Relaxed surfaces of Ba3CaO4 (Amm2)

Miller indices refer to the conventional cell with roughly a = 5.3 Å, b = 7.8 Å, c = 7.8 Å. A slab's termination, or an adsorbate's site, needn't be the most stable one. Unless it was free, the lattice is the bulk crystal's, which may come from another functional.

A (010) slab (9 Ba, 3 Ca and 12 O atoms), relaxed in r2SCAN with the first 10 atoms held:
24
Lattice="5.3172 0 0 0 7.7678 0 0 0 27.4612" pbc="T T F"
Ba 2.659 1.969 11.788
Ba 2.659 5.853 11.786
O 0 1.644 12.016
Ca 0 0.21 13.731
Ba 0 3.88 13.731
O 2.659 3.915 13.731
O 2.659 7.726 13.731
O 0 1.644 15.445
Ba 2.659 1.969 15.673
Ba 2.659 5.853 15.675
Ba 2.659 5.433 8.039
O 0 5.438 8.435
O 2.659 7.356 9.647
Ba 0 7.627 9.759
O 2.659 3.875 10.003
Ca 0 4.065 10.079
O 0 5.636 11.657
O 0 5.636 15.804
Ca 0 4.065 17.382
O 2.659 3.875 17.458
Ba 0 7.627 17.703
O 2.659 7.356 17.814
O 0 5.438 19.026
Ba 2.659 5.433 19.423

A (031) slab (15 Ba, 5 Ca and 20 O atoms), relaxed in r2SCAN with the first 16 atoms held:
40
Lattice="5.3172 0 0 0 12.2832 0 0 0 29.3203" pbc="T T F"
O 2.659 3.652 12.838
Ca 0 3.891 12.758
Ba 2.659 9.859 12.817
O 0 9.623 13.137
O 0 5.794 13.931
O 2.659 0.037 14.044
Ba 2.659 6.175 14.045
Ba 0 0.004 14.055
Ca 0 8.805 15.217
Ba 2.659 2.491 15.276
O 2.659 8.567 15.297
O 0 2.255 15.596
O 0 10.709 16.389
Ba 0 4.919 16.514
O 2.659 4.952 16.503
Ba 2.659 11.089 16.503
Ba 2.659 12.1 8.199
O 0 12.203 8.545
O 2.659 2.211 9.115
Ba 0 2.42 9.128
Ba 2.659 4.859 10.419
O 2.659 11.208 10.517
Ca 0 11.42 10.536
O 0 4.723 10.722
O 0 1.138 11.533
O 2.659 7.13 11.582
Ba 2.659 1.334 11.681
Ba 0 7.307 11.652
O 2.659 1.288 17.603
Ca 0 1.543 17.644
Ba 2.659 7.38 17.645
O 0 7.275 17.802
O 0 3.528 18.743
Ba 2.659 3.562 19.085
Ba 0 9.667 19.083
O 2.659 9.47 19.235
Ca 0 6.114 19.788
O 2.659 5.98 19.961
O 0 7.933 20.957
Ba 2.659 8.062 21.34
